Relaxed structures from a DFT study of interstitial H at the 30° Shockley partial in Si (Fd-3m)

They can include metastable forms and reference structures, such as a clean host or a free molecule. Learned potentials proposed many of the starting structures, and made any amorphous part.

The defect in the dipole's cell (HSi576, net moment 1 μB), relaxed in r2SCAN:
577
Lattice="20.5541 -18.8822 0.9265 19.5229 18.8822 -0.7957 0 0 15.3992" pbc="T T T"
Si 11.992 9.031 -0.317
Si 27.568 9.822 -0.261
Si 25.384 6.67 -0.171
Si 25.363 9.019 -0.183
Si 14.233 9.811 -0.202
Si 14.258 12.178 -0.182
Si 16.55 3.532 -0.083
Si 23.228 3.529 -0.066
Si 16.499 5.888 -0.149
Si 23.174 5.882 -0.121
Si 18.725 6.668 -0.121
Si 18.707 9.024 -0.138
Si 20.93 9.807 -0.133
Si 20.939 12.163 -0.106
Si 23.159 12.949 -0.131
Si 16.501 12.954 -0.116
Si 23.195 15.305 -0.066
Si 21.02 2.74 -0.042
Si 16.558 15.314 -0.043
Si 18.801 16.107 -0.018
Si 12.379 -0.412 0.142
Si 18.916 -0.398 0.087
Si 14.55 0.389 0.07
Si 21.122 0.387 0.07
Si 12.422 -2.779 0.266
Si 25.757 -2.743 0.255
Si 28.089 -6.66 0.404
Si 10.288 -6.036 0.435
Si 10.284 -3.727 0.436
Si 30.334 -3.449 0.441
Si 30.326 -5.839 0.503
Si 8.049 -6.728 0.557
Si 5.878 -2.771 0.671
Si 32.61 -2.738 0.806
Si 5.953 -0.391 0.847
Si 3.789 0.41 0.939
Si 39.543 -0.407 1.071
Si 37.348 0.395 1.125
Si 32.886 -0.395 1.155
Si 4.065 2.764 1.161
Si 6.333 3.53 1.242
Si 6.377 5.895 1.319
Si 33.129 3.614 1.406
Si 33.138 5.951 1.467
Si 8.626 6.648 1.519
Si 30.914 2.91 1.594
Si 28.705 6.71 1.617
Si 28.69 9.05 1.637
Si 10.875 9.842 1.581
Si 9.186 -0.625 1.717
Si 10.95 2.694 1.681
Si 13.136 5.88 1.681
Si 26.507 5.893 1.742
Si 15.357 9.03 1.737
Si 30.906 0.616 1.79
Si 13.174 3.517 1.763
Si 26.553 3.54 1.795
Si 19.843 5.881 1.812
Si 15.367 6.668 1.759
Si 22.06 6.664 1.803
Si 22.038 9.016 1.788
Si 17.589 9.809 1.784
Si 24.254 9.799 1.751
Si 24.255 12.148 1.775
Si 17.607 12.169 1.811
Si 19.837 12.953 1.828
Si 28.835 -0.393 1.922
Si 17.68 2.743 1.865
Si 24.354 2.742 1.858
Si 19.897 3.526 1.871
Si 19.888 15.31 1.898
Si 22.113 16.107 1.882
Si 15.597 -0.401 2.043
Si 22.28 -0.4 1.987
Si 11.246 0.368 2.038
Si 17.801 0.391 2.007
Si 24.489 0.388 1.953
Si 17.961 -16.117 2.092
Si 20.188 -15.321 2.076
Si 20.239 -12.963 2.149
Si 20.179 -3.535 2.115
Si 15.725 -2.755 2.129
Si 22.397 -2.753 2.122
Si 15.825 -12.155 2.197
Si 22.469 -12.179 2.166
Si 15.823 -9.807 2.226
Si 22.487 -9.819 2.196
Si 18.039 -9.025 2.191
Si 24.719 -9.04 2.244
Si 18.016 -6.673 2.179
Si 24.709 -6.677 2.223
Si 13.571 -5.907 2.242
Si 20.234 -5.89 2.17
Si 13.527 -3.554 2.192
Si 26.904 -3.526 2.221
Si 11.388 -9.067 2.347
Si 26.941 -5.89 2.301
Si 9.17 -2.884 2.327
Si 29.134 -2.713 2.299
Si 29.2 -9.851 2.403
Si 11.376 -6.729 2.37
Si 31.447 -6.657 2.466
Si 6.942 -5.955 2.499
Si 6.961 -3.617 2.545
Si 33.697 -5.904 2.66
Si 33.741 -3.539 2.734
Si 7.257 0.366 2.696
Si 36.006 -2.77 2.814
Si 2.72 -0.407 2.857
Si 0.53 0.399 2.908
Si 36.233 -0.408 3.035
Si 34.048 0.398 3.101
Si 7.478 2.707 3.15
Si 34.178 2.77 3.3
Si 32.032 6.708 3.418
H 30.917 0.574 3.495
Si 9.748 3.434 3.537
Si 29.808 3.661 3.547
Si 9.753 5.825 3.478
Si 29.802 5.983 3.541
Si 11.992 9.031 3.534
Si 11.988 6.65 3.579
Si 14.23 9.815 3.649
Si 27.581 9.812 3.584
Si 14.318 2.736 3.729
Si 27.658 2.764 3.726
Si 16.494 5.884 3.701
Si 23.183 5.881 3.725
Si 18.721 6.665 3.729
Si 25.394 6.672 3.674
Si 18.706 9.023 3.71
Si 25.369 9.022 3.665
Si 20.93 9.807 3.715
Si 14.252 12.184 3.673
Si 20.946 12.164 3.741
Si 16.494 12.956 3.737
Si 23.168 12.951 3.715
Si 21.027 2.741 3.804
Si 16.544 3.526 3.768
Si 23.236 3.527 3.779
Si 16.547 15.316 3.812
Si 23.216 15.308 3.778
Si 18.787 16.107 3.836
Si 18.955 -0.397 3.922
Si 25.57 -0.397 3.917
Si 14.439 0.386 3.95
Si 21.159 0.388 3.903
Si 27.761 0.405 3.865
Si 21.276 -16.116 3.993
Si 16.872 -15.319 4.04
Si 23.518 -15.321 4.019
Si 19.056 -2.751 4.029
Si 12.227 -0.429 4.047
Si 16.913 -12.961 4.107
Si 23.576 -12.962 4.094
Si 19.134 -12.174 4.082
Si 19.144 -9.817 4.113
Si 21.369 -9.034 4.118
Si 21.351 -6.676 4.104
Si 16.902 -5.894 4.105
Si 23.577 -5.897 4.133
Si 16.848 -3.541 4.053
Si 23.527 -3.539 4.068
Si 12.416 -2.775 4.123
Si 25.75 -2.747 4.11
Si 25.818 -12.187 4.161
Si 12.508 -9.841 4.241
Si 25.843 -9.82 4.183
Si 14.713 -9.033 4.162
Si 14.692 -6.683 4.155
Si 28.083 -9.04 4.301
Si 28.09 -6.659 4.255
Si 10.245 -5.916 4.291
Si 10.226 -3.555 4.299
Si 30.334 -3.447 4.298
Si 8.046 -6.724 4.406
Si 30.328 -5.837 4.354
Si 5.919 -2.792 4.512
Si 6.134 -0.43 4.634
Si 32.62 -2.739 4.661
Si 3.926 0.392 4.741
Si 39.485 -0.406 4.944
Si 32.982 -0.415 5.049
Si 37.288 0.396 5.007
Si 4.084 2.756 5
Si 6.347 3.52 5.075
Si 30.918 0.605 5.185
Si 6.386 5.888 5.16
Si 33.136 3.617 5.263
Si 33.14 5.954 5.326
Si 30.928 2.903 5.445
Si 8.631 6.646 5.364
Si 10.874 9.843 5.431
Si 10.923 2.68 5.545
Si 13.127 5.869 5.534
Si 28.701 6.712 5.496
Si 28.689 9.051 5.497
Si 13.159 3.501 5.617
Si 26.541 3.544 5.648
Si 26.502 5.896 5.596
Si 15.361 6.661 5.609
Si 22.062 6.662 5.648
Si 15.355 9.024 5.584
Si 22.038 9.015 5.635
Si 17.589 9.805 5.631
Si 24.253 9.796 5.599
Si 24.251 12.145 5.628
Si 17.684 2.744 5.71
Si 24.344 2.743 5.715
Si 19.9 3.527 5.717
Si 19.845 5.881 5.659
Si 17.611 12.165 5.656
Si 19.841 12.952 5.673
Si 19.895 15.31 5.739
Si 22.123 16.108 5.721
Si 15.631 -0.402 5.847
Si 28.92 -0.384 5.81
Si 17.827 0.392 5.826
Si 24.454 0.389 5.83
Si 17.949 -16.118 5.949
Si 20.179 -15.32 5.93
Si 22.254 -0.402 5.853
Si 20.233 -12.963 6
Si 15.827 -12.154 6.049
Si 22.464 -12.176 6.019
Si 22.484 -9.817 6.047
Si 18.039 -9.026 6.043
Si 18.014 -6.673 6.033
Si 20.231 -5.891 6.023
Si 13.534 -3.558 6.04
Si 20.175 -3.537 5.967
Si 15.73 -2.755 5.97
Si 22.391 -2.755 5.974
Si 11.091 0.348 5.987
Si 15.823 -9.806 6.079
Si 24.718 -9.037 6.096
Si 24.71 -6.675 6.074
Si 13.576 -5.91 6.084
Si 26.907 -3.523 6.073
Si 11.388 -9.071 6.17
Si 11.379 -6.734 6.17
Si 26.943 -5.888 6.152
Si 29.141 -2.714 6.161
Si 29.201 -9.853 6.252
Si 31.445 -6.656 6.32
Si 9.145 -2.874 6.305
Si 6.936 -5.959 6.353
Si 6.944 -3.622 6.423
Si 33.692 -5.899 6.519
Si 33.73 -3.53 6.602
Si 2.776 -0.405 6.65
Si 7.095 0.395 6.647
Si 35.997 -2.767 6.674
Si 0.582 0.398 6.712
Si 36.181 -0.406 6.936
Si 9.144 -0.622 6.959
Si 33.979 0.412 7.04
Si 7.45 2.725 7.019
Si 34.166 2.778 7.165
Si 9.746 5.83 7.331
Si 32.026 6.72 7.273
Si 9.734 3.442 7.392
Si 29.83 3.59 7.417
Si 29.816 5.937 7.402
Si 11.985 6.649 7.429
Si 11.993 9.029 7.382
Si 27.568 9.821 7.43
Si 16.5 5.887 7.548
Si 25.383 6.67 7.525
Si 25.362 9.019 7.515
Si 14.233 9.809 7.497
Si 14.26 12.176 7.517
Si 14.331 2.736 7.575
Si 27.651 2.767 7.573
Si 16.55 3.531 7.615
Si 23.225 3.528 7.631
Si 23.173 5.881 7.575
Si 18.725 6.667 7.577
Si 18.707 9.023 7.56
Si 20.931 9.806 7.564
Si 20.94 12.162 7.591
Si 23.16 12.949 7.566
Si 16.503 12.951 7.582
Si 23.196 15.305 7.63
Si 27.783 0.415 7.703
Si 21.017 2.74 7.656
Si 16.563 15.31 7.654
Si 18.805 16.105 7.68
Si 21.289 -16.116 7.834
Si 12.38 -0.412 7.84
Si 18.916 -0.398 7.781
Si 25.59 -0.399 7.761
Si 14.551 0.388 7.768
Si 21.122 0.386 7.761
Si 16.866 -15.319 7.898
Si 23.529 -15.324 7.858
Si 23.581 -12.965 7.937
Si 19.132 -12.175 7.935
Si 16.84 -3.538 7.905
Si 23.526 -3.539 7.918
Si 19.048 -2.751 7.88
Si 16.91 -12.961 7.961
Si 25.823 -12.194 8.005
Si 19.145 -9.818 7.963
Si 25.844 -9.825 8.031
Si 14.707 -9.032 8.014
Si 21.369 -9.034 7.969
Si 14.683 -6.683 8.008
Si 21.352 -6.677 7.954
Si 16.893 -5.892 7.957
Si 23.578 -5.896 7.983
Si 12.422 -2.78 7.965
Si 25.75 -2.749 7.96
Si 12.493 -9.817 8.094
Si 28.083 -9.043 8.15
Si 28.086 -6.663 8.107
Si 10.288 -6.037 8.133
Si 10.284 -3.728 8.134
Si 30.322 -5.842 8.21
Si 30.328 -3.452 8.158
Si 8.049 -6.729 8.251
Si 5.879 -2.771 8.367
Si 32.597 -2.716 8.525
Si 5.955 -0.391 8.542
Si 3.792 0.41 8.632
Si 39.566 -0.41 8.765
Si 37.38 0.396 8.819
Si 4.066 2.764 8.858
Si 6.334 3.53 8.941
Si 32.816 -0.371 8.962
Si 6.378 5.894 9.018
Si 33.116 3.608 9.128
Si 33.133 5.947 9.176
Si 8.627 6.647 9.218
Si 28.689 6.737 9.321
Si 28.683 9.07 9.336
Si 10.876 9.838 9.28
Si 9.186 -0.624 9.415
Si 10.95 2.694 9.38
Si 30.906 2.881 9.358
Si 13.137 5.879 9.38
Si 26.499 5.901 9.444
Si 15.359 9.027 9.434
Si 24.253 9.8 9.449
Si 13.174 3.516 9.462
Si 26.541 3.548 9.5
Si 19.842 5.881 9.511
Si 15.368 6.666 9.458
Si 22.059 6.664 9.5
Si 22.037 9.017 9.486
Si 17.591 9.807 9.482
Si 24.254 12.149 9.473
Si 17.611 12.166 9.509
Si 19.84 12.951 9.526
Si 17.678 2.743 9.564
Si 24.343 2.746 9.56
Si 19.895 3.526 9.57
Si 19.893 15.308 9.596
Si 22.118 16.106 9.58
Si 15.596 -0.4 9.741
Si 22.254 -0.402 9.69
Si 28.823 -0.38 9.672
Si 11.246 0.367 9.737
Si 17.801 0.391 9.703
Si 24.451 0.391 9.662
Si 17.971 -16.117 9.792
Si 20.195 -15.319 9.775
Si 20.242 -12.962 9.848
Si 20.175 -3.537 9.815
Si 15.725 -2.754 9.828
Si 22.39 -2.754 9.823
Si 15.822 -12.158 9.901
Si 22.471 -12.179 9.866
Si 15.822 -9.809 9.927
Si 22.486 -9.819 9.896
Si 18.037 -9.027 9.891
Si 24.719 -9.041 9.944
Si 18.014 -6.674 9.879
Si 24.707 -6.679 9.924
Si 13.571 -5.905 9.941
Si 20.231 -5.891 9.871
Si 13.527 -3.552 9.892
Si 26.898 -3.528 9.925
Si 11.386 -9.062 10.048
Si 26.938 -5.891 10.004
Si 9.17 -2.884 10.026
Si 29.123 -2.707 10.01
Si 30.887 0.618 9.957
Si 29.201 -9.852 10.103
Si 11.375 -6.725 10.07
Si 31.452 -6.662 10.166
Si 6.942 -5.954 10.195
Si 6.961 -3.616 10.242
Si 33.701 -5.906 10.358
Si 33.748 -3.541 10.429
Si 7.255 0.365 10.395
Si 36.017 -2.775 10.511
Si 2.733 -0.408 10.553
Si 0.55 0.399 10.602
Si 36.296 -0.42 10.727
Si 34.13 0.383 10.803
Si 7.478 2.706 10.85
Si 34.203 2.763 11
Si 32.027 6.718 11.12
Si 9.748 3.432 11.236
Si 29.792 3.721 11.248
Si 9.753 5.824 11.177
Si 29.786 6.031 11.244
Si 11.994 9.028 11.233
Si 11.989 6.647 11.278
Si 14.233 9.81 11.347
Si 27.574 9.826 11.284
Si 14.318 2.736 11.429
Si 27.653 2.77 11.422
Si 16.495 5.883 11.401
Si 23.177 5.885 11.425
Si 18.721 6.665 11.429
Si 25.387 6.678 11.375
Si 18.707 9.022 11.411
Si 25.365 9.028 11.365
Si 20.931 9.807 11.415
Si 14.257 12.178 11.368
Si 20.946 12.164 11.441
Si 16.499 12.951 11.435
Si 23.169 12.951 11.415
Si 21.022 2.742 11.505
Si 16.544 3.526 11.469
Si 23.229 3.532 11.481
Si 16.555 15.31 11.508
Si 23.217 15.308 11.478
Si 18.795 16.105 11.533
Si 18.945 -0.397 11.624
Si 25.52 -0.398 11.622
Si 14.44 0.386 11.649
Si 21.144 0.389 11.607
Si 27.694 0.402 11.563
Si 21.284 -16.115 11.691
Si 16.887 -15.315 11.739
Si 23.523 -15.32 11.718
Si 19.054 -2.75 11.729
Si 12.227 -0.428 11.747
Si 16.919 -12.958 11.807
Si 23.578 -12.962 11.793
Si 19.138 -12.172 11.782
Si 19.146 -9.816 11.812
Si 21.369 -9.034 11.818
Si 21.349 -6.677 11.804
Si 16.902 -5.893 11.805
Si 23.575 -5.898 11.833
Si 16.847 -3.54 11.753
Si 23.522 -3.542 11.769
Si 12.416 -2.774 11.822
Si 25.741 -2.746 11.811
Si 25.82 -12.187 11.86
Si 12.508 -9.833 11.942
Si 25.844 -9.82 11.883
Si 14.713 -9.029 11.862
Si 14.692 -6.68 11.855
Si 28.084 -9.04 12
Si 28.092 -6.66 11.954
Si 10.244 -5.912 11.991
Si 10.225 -3.552 11.999
Si 30.345 -3.453 11.992
Si 8.042 -6.714 12.106
Si 30.331 -5.842 12.051
Si 5.92 -2.793 12.212
Si 32.633 -2.737 12.349
Si 6.134 -0.43 12.336
Si 3.927 0.391 12.445
Si 30.939 0.615 12.425
Si 39.518 -0.41 12.64
Si 32.996 -0.405 12.696
Si 37.334 0.396 12.695
Si 4.085 2.755 12.701
Si 6.348 3.52 12.776
Si 33.137 3.615 12.945
Si 6.386 5.888 12.86
Si 33.142 5.952 13.019
Si 30.936 2.87 13.073
Si 8.632 6.646 13.063
Si 10.876 9.84 13.129
Si 10.923 2.68 13.245
Si 13.127 5.869 13.235
Si 28.687 6.742 13.196
Si 28.683 9.073 13.199
Si 13.159 3.501 13.317
Si 26.539 3.548 13.345
Si 26.497 5.902 13.296
Si 15.361 6.661 13.309
Si 15.356 9.024 13.284
Si 22.037 9.016 13.337
Si 17.59 9.805 13.332
Si 24.252 9.798 13.302
Si 24.25 12.146 13.33
Si 28.993 -0.355 13.41
Si 17.683 2.745 13.412
Si 24.341 2.747 13.413
Si 19.899 3.528 13.419
Si 19.844 5.882 13.36
Si 22.06 6.664 13.35
Si 17.611 12.165 13.358
Si 19.842 12.952 13.374
Si 19.896 15.309 13.441
Si 22.124 16.108 13.422
Si 15.63 -0.401 13.55
Si 17.825 0.393 13.53
Si 24.429 0.393 13.534
Si 17.965 -16.117 13.645
Si 20.19 -15.317 13.629
Si 22.237 -0.402 13.558
Si 20.239 -12.96 13.7
Si 15.828 -12.154 13.745
Si 22.468 -12.173 13.718
Si 22.488 -9.813 13.746
Si 18.039 -9.025 13.742
Si 18.013 -6.673 13.733
Si 20.23 -5.891 13.723
Si 13.534 -3.556 13.741
Si 20.173 -3.537 13.667
Si 15.73 -2.754 13.671
Si 22.389 -2.754 13.674
Si 11.091 0.348 13.687
Si 15.824 -9.806 13.777
Si 24.722 -9.033 13.795
Si 24.715 -6.67 13.773
Si 13.576 -5.908 13.784
Si 26.95 -5.878 13.849
Si 26.918 -3.51 13.767
Si 29.154 -2.689 13.839
Si 11.387 -9.064 13.87
Si 11.379 -6.729 13.87
Si 29.202 -9.853 13.951
Si 31.448 -6.659 14.016
Si 9.144 -2.873 14.005
Si 6.936 -5.957 14.057
Si 6.944 -3.621 14.126
Si 33.697 -5.906 14.211
Si 33.742 -3.541 14.286
Si 7.094 0.394 14.35
Si 36.005 -2.77 14.366
Si 2.776 -0.405 14.357
Si 0.581 0.397 14.421
Si 36.21 -0.409 14.599
Si 9.143 -0.621 14.661
Si 34.025 0.414 14.665
Si 7.449 2.724 14.72
Si 34.176 2.778 14.845
Si 9.746 5.831 15.031
Si 32.029 6.723 14.963
Si 9.733 3.442 15.093
Si 29.836 3.591 15.052
Si 29.819 5.939 15.071
Si 11.984 6.65 15.13
Si 27.826 0.415 15.335
Si 14.331 2.736 15.276
Si 27.662 2.767 15.261
Si 25.617 -0.394 15.429
Si 21.289 -16.116 15.536
Si 16.872 -15.317 15.588
Si 23.53 -15.324 15.56
Si 23.582 -12.964 15.638
Si 19.135 -12.173 15.633
Si 16.841 -3.537 15.605
Si 23.532 -3.535 15.616
Si 19.049 -2.751 15.581
Si 16.914 -12.959 15.656
Si 25.824 -12.193 15.705
Si 19.147 -9.816 15.662
Si 25.845 -9.824 15.73
Si 14.708 -9.031 15.712
Si 21.371 -9.032 15.668
Si 14.683 -6.682 15.707
Si 21.355 -6.674 15.653
Si 16.894 -5.891 15.657
Si 23.581 -5.893 15.681
Si 12.494 -9.815 15.79
Si 28.084 -9.041 15.848
